Relaxed structures from a DFT study of anatase TiO2 with 1 Al for Ti and 1 Cl for O in 8 formula units; lowest arrangement found, stress-free

They can include metastable forms, forms that only their symmetry keeps from distorting, and reference structures, such as a clean host or a free molecule. Many lattices were held, and may come from another functional. Learned potentials proposed many of the starting structures, and made any amorphous part.

A crystal, started in the anatase structure (1 Al, 1 Cl, 15 O and 7 Ti atoms), loosely relaxed in PBEsol with the lattice free:
24
Lattice="3.6584 4.2509 -0.0239 3.6764 -4.2678 0.0353 -0.0143 0.0757 -9.346" pbc="T T T"
Ti 3.664 -0.302 -9.252
Ti 3.642 4.186 -9.287
O 3.709 2.407 -8.99
O 3.632 -2.078 -8.89
O 3.773 0.24 -7.471
O 7.185 0.111 -7.329
Ti 3.685 2.028 -7.152
Ti 3.62 -2.382 -6.976
O 1.841 -1.746 -6.73
O 1.81 2.108 -6.672
O 3.725 2.22 -5.133
O 3.576 -2.101 -5.035
Al 1.826 -1.51 -4.894
Ti 1.862 2.174 -4.728
O 5.486 -0.326 -4.194
O 1.849 0.186 -4.243
Cl 5.296 2.103 -2.672
O 1.976 2.097 -2.589
Ti 5.538 -0.312 -2.383
Ti 1.884 0.303 -2.308
O 3.693 -4.179 -1.895
O 3.672 -0.194 -1.942
O 5.491 -0.083 -0.331
O 1.872 0.114 -0.309

A crystal, started in the anatase structure (1 Al, 1 Cl, 15 O and 7 Ti atoms), loosely relaxed in PBEsol with the lattice free:
24
Lattice="3.6971 4.0683 -0.0234 3.7031 -4.0745 0.0033 0.0252 0.0325 -9.3732" pbc="T T T"
Ti 3.722 -3.868 -9.32
O 3.595 1.97 -9.067
O 3.782 -2.047 -9.004
O 7.307 -0.089 -7.49
O 3.85 0.028 -7.472
Ti 3.667 2.141 -7.181
Ti 3.755 -1.752 -7.108
O 1.864 -1.826 -6.712
O 1.849 1.862 -6.712
O 3.747 -1.773 -5.106
O 3.727 1.801 -5.135
Cl 6.091 0.022 -4.805
Ti 1.792 -1.792 -4.74
Ti 1.801 1.764 -4.627
O 1.72 -0.03 -4.115
O 5.493 -1.797 -2.887
O 5.501 1.903 -2.843
Ti 5.556 -0.011 -2.343
Al 1.802 -0.423 -2.231
O 3.604 -0.021 -2.007
O 3.723 4.05 -1.979
O 5.527 0.042 -0.441
O 1.813 -0.231 -0.35
Ti 3.642 0.131 -0.056

A crystal, started in the anatase structure (1 Al, 1 Cl, 15 O and 7 Ti atoms), relaxed in PBEsol with the lattice free:
24
Lattice="3.9011 3.7375 -0.0095 3.9094 -3.7463 0.0129 -0.0045 0.028 -9.4835" pbc="T T T"
Ti 0.048 0.069 -9.477
O 3.741 -1.817 -9.07
O 4.08 1.909 -9.144
O 0.281 0.082 -7.554
O 3.668 0.078 -7.526
Al 3.738 -1.872 -7.159
Ti 4.19 1.857 -7.194
Cl 5.869 -1.255 -7.018
O 5.926 1.721 -6.705
O 3.973 -1.898 -5.207
O 3.954 1.862 -5.211
Ti 5.709 -1.883 -4.655
Ti 5.75 1.837 -4.723
O 2.025 -0.004 -4.361
O 5.915 0.006 -4.291
O 5.792 -1.869 -2.752
O 5.808 1.877 -2.729
Ti 2.046 0 -2.331
Ti 5.969 0.012 -2.277
O 3.908 -3.729 -1.971
O 3.894 -0.006 -1.977
O 5.87 -0.087 -0.371
O 1.961 0.145 -0.427
Ti 3.885 -0.006 -0.028

A crystal, started in the anatase structure (1 Al, 1 Cl, 15 O and 7 Ti atoms), relaxed in r2SCAN+rVV10 with the lattice free:
24
Lattice="3.9029 3.7372 -0.0035 3.9119 -3.7466 0.0185 -0.0186 0.0276 -9.4616" pbc="T T T"
Ti 0.037 0.072 -9.448
O 4.09 1.908 -9.117
O 3.709 -1.819 -9.041
O 0.27 0.087 -7.525
O 3.653 0.075 -7.495
Ti 4.184 1.859 -7.162
Al 3.723 -1.87 -7.136
Cl 5.853 -1.278 -7.021
O 5.921 1.713 -6.687
O 3.959 -1.894 -5.191
O 3.947 1.867 -5.187
Ti 5.754 1.837 -4.703
Ti 5.703 -1.88 -4.643
O 2.015 -0.002 -4.356
O 5.906 0.005 -4.279
O 5.798 -1.87 -2.741
O 5.819 1.877 -2.71
Ti 2.047 0.002 -2.324
Ti 5.972 0.009 -2.259
O 3.912 -3.732 -1.962
O 3.896 -0.005 -1.968
O 5.872 -0.103 -0.359
O 1.962 0.165 -0.42
Ti 3.881 -0.005 -0.014

A crystal, started in the anatase structure (1 Al, 1 Cl, 15 O and 7 Ti atoms), relaxed in LDA with the lattice free:
24
Lattice="3.8419 3.7121 -0.0089 3.8508 -3.7216 0.0165 -0.0096 0.0317 -9.419" pbc="T T T"
Ti 0.034 0.075 -9.413
O 4.017 1.902 -9.08
O 3.673 -1.802 -9.001
O 0.297 0.088 -7.499
O 3.58 0.086 -7.472
Al 3.684 -1.859 -7.107
Ti 4.111 1.855 -7.146
Cl 5.772 -1.191 -6.965
O 5.831 1.693 -6.654
O 3.912 -1.89 -5.17
O 3.876 1.845 -5.171
Ti 5.696 1.822 -4.692
Ti 5.668 -1.875 -4.629
O 1.997 -0.011 -4.33
O 5.83 0.004 -4.254
O 5.718 -1.861 -2.738
O 5.722 1.861 -2.71
Ti 1.976 -0.003 -2.318
Ti 5.834 0.009 -2.263
O 3.854 -3.707 -1.954
O 3.844 -0.014 -1.963
O 5.781 -0.092 -0.355
O 1.931 0.158 -0.424
Ti 3.82 -0.005 -0.019
